Relaxed structures from a DFT study of an adlayer of SiCl on Si-terminated ZrSi2(021) (axes c < a < b)

They can include metastable forms and reference structures, such as a clean host or a free molecule. Learned potentials proposed many of the starting structures, and made any amorphous part.

A slab (ClSi37Zr18), relaxed in rev-vdW-DF2 with the first 30 atoms held:
56
Lattice="9.9472 0 0 -3.7619 9.2084 0 0 0 27.5" pbc="T T F"
Si 2.498 0.55 6
Si 4.559 3.619 6
Si 6.621 6.689 6
Si 7.399 1.712 6.352
Si -0.487 4.781 6.352
Si 1.575 7.851 6.352
Zr 9.669 0.187 7.045
Zr 1.783 3.256 7.045
Zr 3.845 6.326 7.045
Zr 4.782 1.242 7.301
Zr 6.844 4.311 7.301
Zr -1.041 7.381 7.301
Si -0.833 2.787 7.993
Si 1.229 5.856 7.993
Si 3.291 8.926 7.993
Si 2.007 0.879 8.345
Si 4.068 3.949 8.345
Si 6.13 7.018 8.345
Si 5.917 2.707 9.291
Si -1.969 5.777 9.291
Si 0.093 8.846 9.291
Si 8.756 0.8 9.642
Si 0.871 3.869 9.642
Si 2.932 6.939 9.642
Zr 3.141 2.345 10.335
Zr 5.202 5.414 10.335
Zr -2.683 8.484 10.335
Zr 6.14 0.33 10.591
Zr 8.202 3.4 10.591
Zr 0.316 6.469 10.591
Si 0.504 1.884 11.264
Si 2.57 4.96 11.264
Si 4.631 8.025 11.287
Si 5.425 3.043 11.654
Si -2.482 6.122 11.669
Si -0.404 9.175 11.654
Si 7.242 1.831 12.61
Si -0.648 4.89 12.608
Si 1.406 7.951 12.61
Si 2.268 2.931 12.835
Si 4.319 6.04 13.035
Si -3.596 9.065 13.035
Zr 4.568 1.386 13.637
Zr 6.628 4.466 13.66
Zr -1.266 7.522 13.66
Zr -0.338 2.523 13.845
Zr 1.66 5.498 13.845
Zr 3.728 8.632 13.883
Si 1.92 0.978 14.447
Si 3.944 3.991 14.447
Si 5.949 7.14 14.563
Si 7.055 1.959 14.953
Si -0.919 5.072 14.959
Si 1.216 8.076 14.953
Si 1.982 3.123 15.548
Cl 1.832 3.223 17.633

A slab (ClSi37Zr18), relaxed in rev-vdW-DF2 with the first 30 atoms held:
56
Lattice="9.9472 0 0 -3.7619 9.2084 0 0 0 27.5" pbc="T T F"
Si 2.498 0.55 6
Si 4.559 3.619 6
Si 6.621 6.689 6
Si 7.399 1.712 6.352
Si -0.487 4.781 6.352
Si 1.575 7.851 6.352
Zr 9.669 0.187 7.045
Zr 1.783 3.256 7.045
Zr 3.845 6.326 7.045
Zr 4.782 1.242 7.301
Zr 6.844 4.311 7.301
Zr -1.041 7.381 7.301
Si -0.833 2.787 7.993
Si 1.229 5.856 7.993
Si 3.291 8.926 7.993
Si 2.007 0.879 8.345
Si 4.068 3.949 8.345
Si 6.13 7.018 8.345
Si 5.917 2.707 9.291
Si -1.969 5.777 9.291
Si 0.093 8.846 9.291
Si 8.756 0.8 9.642
Si 0.871 3.869 9.642
Si 2.932 6.939 9.642
Zr 3.141 2.345 10.335
Zr 5.202 5.414 10.335
Zr -2.683 8.484 10.335
Zr 6.14 0.33 10.591
Zr 8.202 3.4 10.591
Zr 0.316 6.469 10.591
Si 0.512 1.881 11.272
Si 2.575 4.954 11.272
Si 4.643 8.017 11.296
Si 5.389 3.054 11.656
Si -2.487 6.125 11.664
Si -0.427 9.204 11.656
Si 7.216 1.83 12.582
Si -0.679 4.911 12.642
Si 1.397 7.975 12.583
Si 2.245 2.946 12.978
Si 4.298 5.982 12.973
Si -3.551 9.104 12.974
Zr 4.54 1.404 13.647
Zr 6.586 4.446 13.642
Zr -1.262 7.569 13.642
Zr -0.401 2.476 13.86
Zr 1.679 5.574 13.86
Zr 3.702 8.649 13.854
Si 1.825 1.035 14.51
Si 3.855 4.058 14.511
Si 5.887 7.178 14.455
Si 7.028 1.961 14.924
Si 1.205 8.1 14.924
Si -0.814 4.997 15.02
Si 7.356 6.208 15.845
Cl 7.232 6.279 17.917

A slab (Cl2Si38Zr18), relaxed in rev-vdW-DF2 with the first 30 atoms held:
58
Lattice="9.9472 0 0 -3.7619 9.2084 0 0 0 27.5" pbc="T T F"
Si 2.498 0.55 6
Si 4.559 3.619 6
Si 6.621 6.689 6
Si 7.399 1.712 6.352
Si -0.487 4.781 6.352
Si 1.575 7.851 6.352
Zr 9.669 0.187 7.045
Zr 1.783 3.256 7.045
Zr 3.845 6.326 7.045
Zr 4.782 1.242 7.301
Zr 6.844 4.311 7.301
Zr -1.041 7.381 7.301
Si -0.833 2.787 7.993
Si 1.229 5.856 7.993
Si 3.291 8.926 7.993
Si 2.007 0.879 8.345
Si 4.068 3.949 8.345
Si 6.13 7.018 8.345
Si 5.917 2.707 9.291
Si -1.969 5.777 9.291
Si 0.093 8.846 9.291
Si 8.756 0.8 9.642
Si 0.871 3.869 9.642
Si 2.932 6.939 9.642
Zr 3.141 2.345 10.335
Zr 5.202 5.414 10.335
Zr -2.683 8.484 10.335
Zr 6.14 0.33 10.591
Zr 8.202 3.4 10.591
Zr 0.316 6.469 10.591
Si 0.504 1.892 11.257
Si 2.568 4.961 11.258
Si 4.636 8.022 11.299
Si 5.42 3.036 11.645
Si -0.401 9.18 11.648
Si -2.487 6.123 11.665
Si 7.242 1.83 12.602
Si -0.658 4.898 12.627
Si 1.405 7.952 12.602
Si 2.268 2.935 12.831
Si 4.287 6.024 12.999
Si -3.59 9.119 12.985
Zr 4.558 1.394 13.648
Zr 6.603 4.448 13.65
Zr -1.274 7.544 13.655
Zr -0.333 2.529 13.856
Zr 1.669 5.5 13.851
Zr 3.694 8.656 13.868
Si 1.927 0.968 14.43
Si 3.959 3.99 14.429
Si 5.906 7.205 14.463
Si 7.063 1.973 14.948
Si 1.205 8.068 14.949
Si -0.84 5.046 14.994
Si 2.049 3.082 15.534
Si 7.259 6.083 15.872
Cl 1.871 3.203 17.612
Cl 7.173 6.256 17.934

A slab (Cl2Si38Zr18), relaxed in rev-vdW-DF2 with the first 30 atoms held:
58
Lattice="9.9472 0 0 -3.7619 9.2084 0 0 0 27.5" pbc="T T F"
Si 2.498 0.55 6
Si 4.559 3.619 6
Si 6.621 6.689 6
Si 7.399 1.712 6.352
Si -0.487 4.781 6.352
Si 1.575 7.851 6.352
Zr 9.669 0.187 7.045
Zr 1.783 3.256 7.045
Zr 3.845 6.326 7.045
Zr 4.782 1.242 7.301
Zr 6.844 4.311 7.301
Zr -1.041 7.381 7.301
Si -0.833 2.787 7.993
Si 1.229 5.856 7.993
Si 3.291 8.926 7.993
Si 2.007 0.879 8.345
Si 4.068 3.949 8.345
Si 6.13 7.018 8.345
Si 5.917 2.707 9.291
Si -1.969 5.777 9.291
Si 0.093 8.846 9.291
Si 8.756 0.8 9.642
Si 0.871 3.869 9.642
Si 2.932 6.939 9.642
Zr 3.141 2.345 10.335
Zr 5.202 5.414 10.335
Zr -2.683 8.484 10.335
Zr 6.14 0.33 10.591
Zr 8.202 3.4 10.591
Zr 0.316 6.469 10.591
Si 0.513 1.875 11.287
Si 2.582 4.955 11.287
Si 4.635 8.023 11.264
Si -2.5 6.134 11.645
Si 5.4 3.057 11.657
Si -0.426 9.192 11.657
Si 7.205 1.839 12.621
Si -0.675 4.907 12.575
Si 1.384 7.982 12.62
Si 2.247 2.945 12.945
Si 4.336 6.032 12.973
Si -3.582 9.053 12.973
Zr 6.622 4.508 13.638
Zr -1.307 7.513 13.638
Zr 4.532 1.41 13.663
Zr -0.413 2.528 13.832
Zr 1.628 5.565 13.832
Zr 3.741 8.623 13.843
Si 1.744 1.048 14.463
Si 3.814 4.129 14.462
Si 5.932 7.152 14.528
Si -0.854 5.028 14.926
Si 7.079 1.916 14.999
Si 1.266 8.07 14.999
Si 5.346 3.205 15.829
Si -0.586 9.182 15.829
Cl 3.088 0.111 17.891
Cl 5.185 3.234 17.891

A slab (Cl2Si38Zr18), relaxed in rev-vdW-DF2 with the first 30 atoms held:
58
Lattice="9.9472 0 0 -3.7619 9.2084 0 0 0 27.5" pbc="T T F"
Si 2.498 0.55 6
Si 4.559 3.619 6
Si 6.621 6.689 6
Si 7.399 1.712 6.352
Si -0.487 4.781 6.352
Si 1.575 7.851 6.352
Zr 9.669 0.187 7.045
Zr 1.783 3.256 7.045
Zr 3.845 6.326 7.045
Zr 4.782 1.242 7.301
Zr 6.844 4.311 7.301
Zr -1.041 7.381 7.301
Si -0.833 2.787 7.993
Si 1.229 5.856 7.993
Si 3.291 8.926 7.993
Si 2.007 0.879 8.345
Si 4.068 3.949 8.345
Si 6.13 7.018 8.345
Si 5.917 2.707 9.291
Si -1.969 5.777 9.291
Si 0.093 8.846 9.291
Si 8.756 0.8 9.642
Si 0.871 3.869 9.642
Si 2.932 6.939 9.642
Zr 3.141 2.345 10.335
Zr 5.202 5.414 10.335
Zr -2.683 8.484 10.335
Zr 6.14 0.33 10.591
Zr 8.202 3.4 10.591
Zr 0.316 6.469 10.591
Si 0.52 1.886 11.287
Si 2.572 4.954 11.264
Si 4.636 8.014 11.287
Si 5.385 3.065 11.645
Si -2.488 6.122 11.657
Si -0.423 9.196 11.657
Si 7.211 1.838 12.574
Si -0.677 4.913 12.62
Si 1.382 7.978 12.62
Si -3.577 9.085 12.944
Si 2.274 2.963 12.973
Si 4.303 5.983 12.973
Zr 4.561 1.439 13.637
Zr 6.578 4.442 13.639
Zr -1.292 7.55 13.664
Zr -0.434 2.496 13.832
Zr 1.679 5.554 13.844
Zr 3.712 8.667 13.833
Si 1.754 1.06 14.46
Si 3.869 4.083 14.529
Si 5.867 7.185 14.463
Si 7.031 1.959 14.926
Si -0.797 5 14.998
Si 1.254 8.056 14.998
Si 3.29 0.145 15.828
Si 7.299 6.111 15.829
Cl 3.127 0.179 17.889
Cl 7.211 6.25 17.891

A slab (Cl3Si39Zr18), relaxed in rev-vdW-DF2 with the first 30 atoms held:
60
Lattice="9.9472 0 0 -3.7619 9.2084 0 0 0 27.5" pbc="T T F"
Si 2.498 0.55 6
Si 4.559 3.619 6
Si 6.621 6.689 6
Si 7.399 1.712 6.352
Si -0.487 4.781 6.352
Si 1.575 7.851 6.352
Zr 9.669 0.187 7.045
Zr 1.783 3.256 7.045
Zr 3.845 6.326 7.045
Zr 4.782 1.242 7.301
Zr 6.844 4.311 7.301
Zr -1.041 7.381 7.301
Si -0.833 2.787 7.993
Si 1.229 5.856 7.993
Si 3.291 8.926 7.993
Si 2.007 0.879 8.345
Si 4.068 3.949 8.345
Si 6.13 7.018 8.345
Si 5.917 2.707 9.291
Si -1.969 5.777 9.291
Si 0.093 8.846 9.291
Si 8.756 0.8 9.642
Si 0.871 3.869 9.642
Si 2.932 6.939 9.642
Zr 3.141 2.345 10.335
Zr 5.202 5.414 10.335
Zr -2.683 8.484 10.335
Zr 6.14 0.33 10.591
Zr 8.202 3.4 10.591
Zr 0.316 6.469 10.591
Si 0.511 1.884 11.274
Si 2.573 4.954 11.274
Si 4.635 8.023 11.274
Si 5.395 3.058 11.645
Si -2.49 6.127 11.645
Si -0.428 9.197 11.645
Si 7.208 1.84 12.6
Si -0.677 4.909 12.6
Si 1.385 7.979 12.6
Si 2.259 2.937 12.957
Si 4.321 6.006 12.956
Si -3.565 9.076 12.956
Zr 4.537 1.407 13.638
Zr 6.599 4.476 13.638
Zr -1.287 7.546 13.638
Zr -0.419 2.509 13.819
Zr 1.643 5.578 13.819
Zr 3.705 8.648 13.819
Si 1.736 1.06 14.478
Si 3.798 4.13 14.478
Si 5.86 7.2 14.478
Si 7.096 1.915 14.986
Si -0.79 4.984 14.986
Si 1.272 8.054 14.986
Si 3.242 0.053 15.816
Si 5.302 3.12 15.816
Si 7.365 6.191 15.816
Cl 3.123 0.134 17.876
Cl 5.185 3.203 17.876
Cl 7.247 6.273 17.876

A slab (Cl3Si39Zr18), relaxed in rev-vdW-DF2 with the first 30 atoms held:
60
Lattice="9.9472 0 0 -3.7619 9.2084 0 0 0 27.5" pbc="T T F"
Si 2.498 0.55 6
Si 4.559 3.619 6
Si 6.621 6.689 6
Si 7.399 1.712 6.352
Si -0.487 4.781 6.352
Si 1.575 7.851 6.352
Zr 9.669 0.187 7.045
Zr 1.783 3.256 7.045
Zr 3.845 6.326 7.045
Zr 4.782 1.242 7.301
Zr 6.844 4.311 7.301
Zr -1.041 7.381 7.301
Si -0.833 2.787 7.993
Si 1.229 5.856 7.993
Si 3.291 8.926 7.993
Si 2.007 0.879 8.345
Si 4.068 3.949 8.345
Si 6.13 7.018 8.345
Si 5.917 2.707 9.291
Si -1.969 5.777 9.291
Si 0.093 8.846 9.291
Si 8.756 0.8 9.642
Si 0.871 3.869 9.642
Si 2.932 6.939 9.642
Zr 3.141 2.345 10.335
Zr 5.202 5.414 10.335
Zr -2.683 8.484 10.335
Zr 6.14 0.33 10.591
Zr 8.202 3.4 10.591
Zr 0.316 6.469 10.591
Si 0.497 1.893 11.275
Si 2.571 4.955 11.268
Si 4.633 8.024 11.268
Si 5.407 3.026 11.646
Si -2.456 6.128 11.646
Si -0.386 9.168 11.645
Si 7.244 1.837 12.643
Si -0.661 4.877 12.643
Si 1.417 7.957 12.618
Si 2.239 2.96 12.834
Si -3.593 9.085 12.833
Si 4.264 6.045 13.005
Zr 6.561 4.502 13.601
Zr 4.512 1.391 13.654
Zr -1.281 7.575 13.654
Zr 1.68 5.525 13.835
Zr 3.768 8.633 13.835
Zr -0.349 2.462 13.926
Si 3.958 4.006 14.441
Si 6.035 7.099 14.441
Si 1.862 0.976 14.59
Si 6.922 1.836 15.02
Si -0.782 5.176 15.02
Si 1.215 8.093 14.96
Si 9.783 -0.001 15.563
Si 2 3.221 15.563
Si 7.552 3.836 15.989
Cl 9.595 0.056 17.645
Cl 1.877 3.375 17.645
Cl 7.59 3.81 18.051

A slab (Cl3Si39Zr18), relaxed in rev-vdW-DF2 with the first 30 atoms held:
60
Lattice="9.9472 0 0 -3.7619 9.2084 0 0 0 27.5" pbc="T T F"
Si 2.498 0.55 6
Si 4.559 3.619 6
Si 6.621 6.689 6
Si 7.399 1.712 6.352
Si -0.487 4.781 6.352
Si 1.575 7.851 6.352
Zr 9.669 0.187 7.045
Zr 1.783 3.256 7.045
Zr 3.845 6.326 7.045
Zr 4.782 1.242 7.301
Zr 6.844 4.311 7.301
Zr -1.041 7.381 7.301
Si -0.833 2.787 7.993
Si 1.229 5.856 7.993
Si 3.291 8.926 7.993
Si 2.007 0.879 8.345
Si 4.068 3.949 8.345
Si 6.13 7.018 8.345
Si 5.917 2.707 9.291
Si -1.969 5.777 9.291
Si 0.093 8.846 9.291
Si 8.756 0.8 9.642
Si 0.871 3.869 9.642
Si 2.932 6.939 9.642
Zr 3.141 2.345 10.335
Zr 5.202 5.414 10.335
Zr -2.683 8.484 10.335
Zr 6.14 0.33 10.591
Zr 8.202 3.4 10.591
Zr 0.316 6.469 10.591
Si 0.508 1.886 11.247
Si 2.569 4.957 11.274
Si 4.63 8.025 11.274
Si -0.385 9.167 11.634
Si 5.422 3.037 11.654
Si -2.461 6.111 11.654
Si 7.269 1.825 12.625
Si -0.641 4.858 12.625
Si 1.421 7.955 12.616
Si 2.236 2.976 12.82
Si -3.609 9.082 12.82
Si 4.269 6.041 13.019
Zr 4.485 1.398 13.626
Zr -1.298 7.597 13.627
Zr 6.599 4.476 13.653
Zr -0.324 2.445 13.916
Zr 1.65 5.532 13.871
Zr 3.75 8.658 13.871
Si 3.965 4.025 14.45
Si 6.02 7.085 14.45
Si 1.881 0.964 14.574
Si 6.829 1.916 14.974
Si -0.891 5.231 14.975
Si 1.191 8.109 14.953
Si 2.013 3.194 15.559
Si 6.053 9.206 15.56
Si 8.237 3.376 16.064
Cl 9.668 0.001 17.647
Cl 1.955 3.328 17.647
Cl 7.942 3.575 18.097

A slab (Cl3Si39Zr18), relaxed in rev-vdW-DF2 with the first 30 atoms held:
60
Lattice="9.9472 0 0 -3.7619 9.2084 0 0 0 27.5" pbc="T T F"
Si 2.498 0.55 6
Si 4.559 3.619 6
Si 6.621 6.689 6
Si 7.399 1.712 6.352
Si -0.487 4.781 6.352
Si 1.575 7.851 6.352
Zr 9.669 0.187 7.045
Zr 1.783 3.256 7.045
Zr 3.845 6.326 7.045
Zr 4.782 1.242 7.301
Zr 6.844 4.311 7.301
Zr -1.041 7.381 7.301
Si -0.833 2.787 7.993
Si 1.229 5.856 7.993
Si 3.291 8.926 7.993
Si 2.007 0.879 8.345
Si 4.068 3.949 8.345
Si 6.13 7.018 8.345
Si 5.917 2.707 9.291
Si -1.969 5.777 9.291
Si 0.093 8.846 9.291
Si 8.756 0.8 9.642
Si 0.871 3.869 9.642
Si 2.932 6.939 9.642
Zr 3.141 2.345 10.335
Zr 5.202 5.414 10.335
Zr -2.683 8.484 10.335
Zr 6.14 0.33 10.591
Zr 8.202 3.4 10.591
Zr 0.316 6.469 10.591
Si 0.504 1.886 11.266
Si 2.575 4.957 11.265
Si 4.628 8.026 11.274
Si -2.446 6.111 11.649
Si -0.398 9.168 11.643
Si 5.418 3.041 11.656
Si 7.245 1.825 12.646
Si -0.639 4.865 12.622
Si 1.419 7.959 12.624
Si 4.291 6.006 12.81
Si -3.582 9.11 12.822
Si 2.199 2.971 13.01
Zr 4.529 1.372 13.642
Zr -1.29 7.557 13.643
Zr 6.567 4.524 13.655
Zr 1.739 5.6 13.84
Zr -0.409 2.447 13.886
Zr 3.793 8.571 13.889
Si 1.893 0.955 14.448
Si 3.948 3.952 14.453
Si 6.044 7.132 14.543
Si 6.868 1.832 15.021
Si -0.723 5.152 14.978
Si 1.151 8.137 14.972
Si 4.113 6.045 15.539
Si 9.886 0.137 15.566
Si 7.754 3.7 15.982
Cl 9.772 0.209 17.65
Cl 4.101 6.008 17.633
Cl 7.839 3.706 18.042

A slab (Cl4Si40Zr18), relaxed in rev-vdW-DF2 with the first 30 atoms held:
62
Lattice="9.9472 0 0 -3.7619 9.2084 0 0 0 27.5" pbc="T T F"
Si 2.498 0.55 6
Si 4.559 3.619 6
Si 6.621 6.689 6
Si 7.399 1.712 6.352
Si -0.487 4.781 6.352
Si 1.575 7.851 6.352
Zr 9.669 0.187 7.045
Zr 1.783 3.256 7.045
Zr 3.845 6.326 7.045
Zr 4.782 1.242 7.301
Zr 6.844 4.311 7.301
Zr -1.041 7.381 7.301
Si -0.833 2.787 7.993
Si 1.229 5.856 7.993
Si 3.291 8.926 7.993
Si 2.007 0.879 8.345
Si 4.068 3.949 8.345
Si 6.13 7.018 8.345
Si 5.917 2.707 9.291
Si -1.969 5.777 9.291
Si 0.093 8.846 9.291
Si 8.756 0.8 9.642
Si 0.871 3.869 9.642
Si 2.932 6.939 9.642
Zr 3.141 2.345 10.335
Zr 5.202 5.414 10.335
Zr -2.683 8.484 10.335
Zr 6.14 0.33 10.591
Zr 8.202 3.4 10.591
Zr 0.316 6.469 10.591
Si 0.51 1.884 11.252
Si 2.571 4.96 11.283
Si 4.627 8.022 11.283
Si -0.391 9.171 11.628
Si 5.424 3.04 11.655
Si -2.463 6.107 11.655
Si 1.398 7.969 12.639
Si 7.238 1.83 12.653
Si -0.657 4.885 12.653
Si 2.196 2.977 12.808
Si 4.284 6.031 12.834
Si -3.626 9.119 12.808
Zr 4.479 1.413 13.631
Zr -1.314 7.597 13.631
Zr 6.581 4.488 13.686
Zr -0.347 2.46 13.916
Zr 1.71 5.548 13.91
Zr 3.758 8.597 13.91
Si 1.88 0.965 14.534
Si 3.949 4.011 14.512
Si 6.028 7.105 14.512
Si 6.797 1.881 15.015
Si -0.871 5.274 15.015
Si 1.138 8.144 14.989
Si 9.808 0.093 15.594
Si 1.923 3.163 15.594
Si 4.141 6.127 15.645
Si 8.243 3.372 16.052
Cl 9.72 0.121 17.68
Cl 1.863 3.234 17.68
Cl 4.145 6.124 17.733
Cl 7.868 3.624 18.064

A slab (Cl4Si40Zr18), relaxed in rev-vdW-DF2 with the first 30 atoms held:
62
Lattice="9.9472 0 0 -3.7619 9.2084 0 0 0 27.5" pbc="T T F"
Si 2.498 0.55 6
Si 4.559 3.619 6
Si 6.621 6.689 6
Si 7.399 1.712 6.352
Si -0.487 4.781 6.352
Si 1.575 7.851 6.352
Zr 9.669 0.187 7.045
Zr 1.783 3.256 7.045
Zr 3.845 6.326 7.045
Zr 4.782 1.242 7.301
Zr 6.844 4.311 7.301
Zr -1.041 7.381 7.301
Si -0.833 2.787 7.993
Si 1.229 5.856 7.993
Si 3.291 8.926 7.993
Si 2.007 0.879 8.345
Si 4.068 3.949 8.345
Si 6.13 7.018 8.345
Si 5.917 2.707 9.291
Si -1.969 5.777 9.291
Si 0.093 8.846 9.291
Si 8.756 0.8 9.642
Si 0.871 3.869 9.642
Si 2.932 6.939 9.642
Zr 3.141 2.345 10.335
Zr 5.202 5.414 10.335
Zr -2.683 8.484 10.335
Zr 6.14 0.33 10.591
Zr 8.202 3.4 10.591
Zr 0.316 6.469 10.591
Si 0.505 1.882 11.261
Si 2.572 4.96 11.26
Si 4.637 8.022 11.275
Si 5.388 3.057 11.644
Si -0.43 9.204 11.643
Si -2.473 6.115 11.652
Si 7.186 1.838 12.6
Si -0.64 4.884 12.624
Si 1.379 7.999 12.599
Si 2.25 2.943 12.881
Si 4.329 6.004 12.977
Si -3.559 9.066 12.98
Zr 6.604 4.472 13.624
Zr -1.278 7.543 13.622
Zr 4.516 1.42 13.659
Zr -0.412 2.473 13.835
Zr 1.677 5.584 13.836
Zr 3.705 8.648 13.815
Si 1.789 1.06 14.455
Si 3.82 4.084 14.453
Si 5.864 7.192 14.486
Si 7.076 1.907 14.984
Si -0.846 5.017 15.012
Si 1.277 8.075 14.983
Si 1.071 3.735 15.697
Si 5.354 3.188 15.844
Si -0.566 9.179 15.844
Si 7.351 6.233 15.87
Cl 1.206 3.641 17.764
Cl 3.166 0.087 17.906
Cl 5.237 3.187 17.906
Cl 7.215 6.312 17.926

A slab (Cl4Si40Zr18), relaxed in rev-vdW-DF2 with the first 30 atoms held:
62
Lattice="9.9472 0 0 -3.7619 9.2084 0 0 0 27.5" pbc="T T F"
Si 2.498 0.55 6
Si 4.559 3.619 6
Si 6.621 6.689 6
Si 7.399 1.712 6.352
Si -0.487 4.781 6.352
Si 1.575 7.851 6.352
Zr 9.669 0.187 7.045
Zr 1.783 3.256 7.045
Zr 3.845 6.326 7.045
Zr 4.782 1.242 7.301
Zr 6.844 4.311 7.301
Zr -1.041 7.381 7.301
Si -0.833 2.787 7.993
Si 1.229 5.856 7.993
Si 3.291 8.926 7.993
Si 2.007 0.879 8.345
Si 4.068 3.949 8.345
Si 6.13 7.018 8.345
Si 5.917 2.707 9.291
Si -1.969 5.777 9.291
Si 0.093 8.846 9.291
Si 8.756 0.8 9.642
Si 0.871 3.869 9.642
Si 2.932 6.939 9.642
Zr 3.141 2.345 10.335
Zr 5.202 5.414 10.335
Zr -2.683 8.484 10.335
Zr 6.14 0.33 10.591
Zr 8.202 3.4 10.591
Zr 0.316 6.469 10.591
Si 0.519 1.886 11.271
Si 2.566 4.956 11.282
Si 4.627 8.017 11.287
Si -0.41 9.175 11.647
Si 5.442 3.025 11.661
Si -2.479 6.117 11.654
Si 7.282 1.798 12.626
Si -0.68 4.941 12.64
Si 1.387 7.963 12.629
Si 2.239 2.992 12.813
Si 4.249 6.007 12.813
Si -3.62 9.128 12.969
Zr 4.524 1.396 13.636
Zr 6.576 4.465 13.676
Zr -1.279 7.535 13.675
Zr -0.336 2.594 13.855
Zr 1.683 5.551 13.897
Zr 3.698 8.579 13.874
Si 1.95 0.96 14.541
Si 6.005 7.044 14.52
Si 3.896 4.009 14.569
Si 6.923 1.961 14.984
Si -0.95 5.11 14.999
Si 1.122 8.147 14.984
Si 1.835 3.099 15.619
Si 4.037 6.215 15.598
Si -3.069 8.673 16.035
Si 8.992 1.227 16.08
Cl 1.801 3.148 17.706
Cl 3.938 6.409 17.677
Cl -2.35 8.055 17.879
Cl 8.394 1.487 18.06

A slab (Cl4Si40Zr18), relaxed in rev-vdW-DF2 with the first 30 atoms held:
62
Lattice="9.9472 0 0 -3.7619 9.2084 0 0 0 27.5" pbc="T T F"
Si 2.498 0.55 6
Si 4.559 3.619 6
Si 6.621 6.689 6
Si 7.399 1.712 6.352
Si -0.487 4.781 6.352
Si 1.575 7.851 6.352
Zr 9.669 0.187 7.045
Zr 1.783 3.256 7.045
Zr 3.845 6.326 7.045
Zr 4.782 1.242 7.301
Zr 6.844 4.311 7.301
Zr -1.041 7.381 7.301
Si -0.833 2.787 7.993
Si 1.229 5.856 7.993
Si 3.291 8.926 7.993
Si 2.007 0.879 8.345
Si 4.068 3.949 8.345
Si 6.13 7.018 8.345
Si 5.917 2.707 9.291
Si -1.969 5.777 9.291
Si 0.093 8.846 9.291
Si 8.756 0.8 9.642
Si 0.871 3.869 9.642
Si 2.932 6.939 9.642
Zr 3.141 2.345 10.335
Zr 5.202 5.414 10.335
Zr -2.683 8.484 10.335
Zr 6.14 0.33 10.591
Zr 8.202 3.4 10.591
Zr 0.316 6.469 10.591
Si 0.513 1.886 11.279
Si 2.571 4.977 11.27
Si 4.626 8.029 11.285
Si 5.42 3.045 11.649
Si -2.453 6.091 11.635
Si -0.401 9.181 11.648
Si 7.219 1.803 12.639
Si -0.631 4.886 12.614
Si 1.419 7.98 12.649
Si 4.309 5.992 12.829
Si -3.615 9.087 12.879
Si 2.209 2.985 13.014
Zr 6.624 4.451 13.635
Zr -1.312 7.513 13.611
Zr 4.539 1.377 13.651
Zr -0.425 2.473 13.877
Zr 1.72 5.618 13.897
Zr 3.782 8.574 13.934
Si 1.857 1.011 14.425
Si 3.996 4.018 14.425
Si 6.048 7.067 14.464
Si 6.943 1.977 15.001
Si -0.837 5.054 14.957
Si 1.155 8.118 15.034
Si 4.131 6.09 15.57
Si 9.715 0.425 15.892
Si 3.484 0.445 16.211
Si -2.124 8.164 16.193
Cl 3.965 6.183 17.643
Cl 9.26 1.394 17.7
Cl 4.158 1.472 17.907
Cl -2.285 6.898 17.851

A slab (Cl5Si41Zr18), relaxed in rev-vdW-DF2 with the first 30 atoms held:
64
Lattice="9.9472 0 0 -3.7619 9.2084 0 0 0 27.5" pbc="T T F"
Si 2.498 0.55 6
Si 4.559 3.619 6
Si 6.621 6.689 6
Si 7.399 1.712 6.352
Si -0.487 4.781 6.352
Si 1.575 7.851 6.352
Zr 9.669 0.187 7.045
Zr 1.783 3.256 7.045
Zr 3.845 6.326 7.045
Zr 4.782 1.242 7.301
Zr 6.844 4.311 7.301
Zr -1.041 7.381 7.301
Si -0.833 2.787 7.993
Si 1.229 5.856 7.993
Si 3.291 8.926 7.993
Si 2.007 0.879 8.345
Si 4.068 3.949 8.345
Si 6.13 7.018 8.345
Si 5.917 2.707 9.291
Si -1.969 5.777 9.291
Si 0.093 8.846 9.291
Si 8.756 0.8 9.642
Si 0.871 3.869 9.642
Si 2.932 6.939 9.642
Zr 3.141 2.345 10.335
Zr 5.202 5.414 10.335
Zr -2.683 8.484 10.335
Zr 6.14 0.33 10.591
Zr 8.202 3.4 10.591
Zr 0.316 6.469 10.591
Si 0.508 1.881 11.26
Si 2.549 4.947 11.259
Si 4.629 8.03 11.284
Si 5.427 3.023 11.65
Si -2.465 6.119 11.645
Si -0.396 9.16 11.633
Si 7.278 1.827 12.632
Si -0.66 4.904 12.63
Si 1.419 7.948 12.614
Si 2.27 2.95 12.821
Si 4.24 6.038 12.98
Si -3.6 9.145 12.958
Zr 4.511 1.372 13.607
Zr 6.612 4.496 13.636
Zr -1.271 7.574 13.639
Zr -0.296 2.549 13.877
Zr 1.652 5.506 13.88
Zr 3.699 8.666 13.918
Si 5.969 7.069 14.347
Si 3.949 3.994 14.421
Si 1.92 0.921 14.489
Si 6.82 2.088 14.97
Si -0.837 5.025 15.013
Si 1.165 8.088 14.962
Si 2.067 3.066 15.562
Si 8.742 1.372 16.13
Si 7.187 5.672 16.193
Si -2.225 7.987 16.297
Si 5.383 8.282 16.345
Cl 1.985 3.239 17.632
Cl 4.244 7.303 17.778
Cl 6.653 4.692 17.955
Cl -1.139 8.623 17.965
Cl 8.456 1.816 18.148
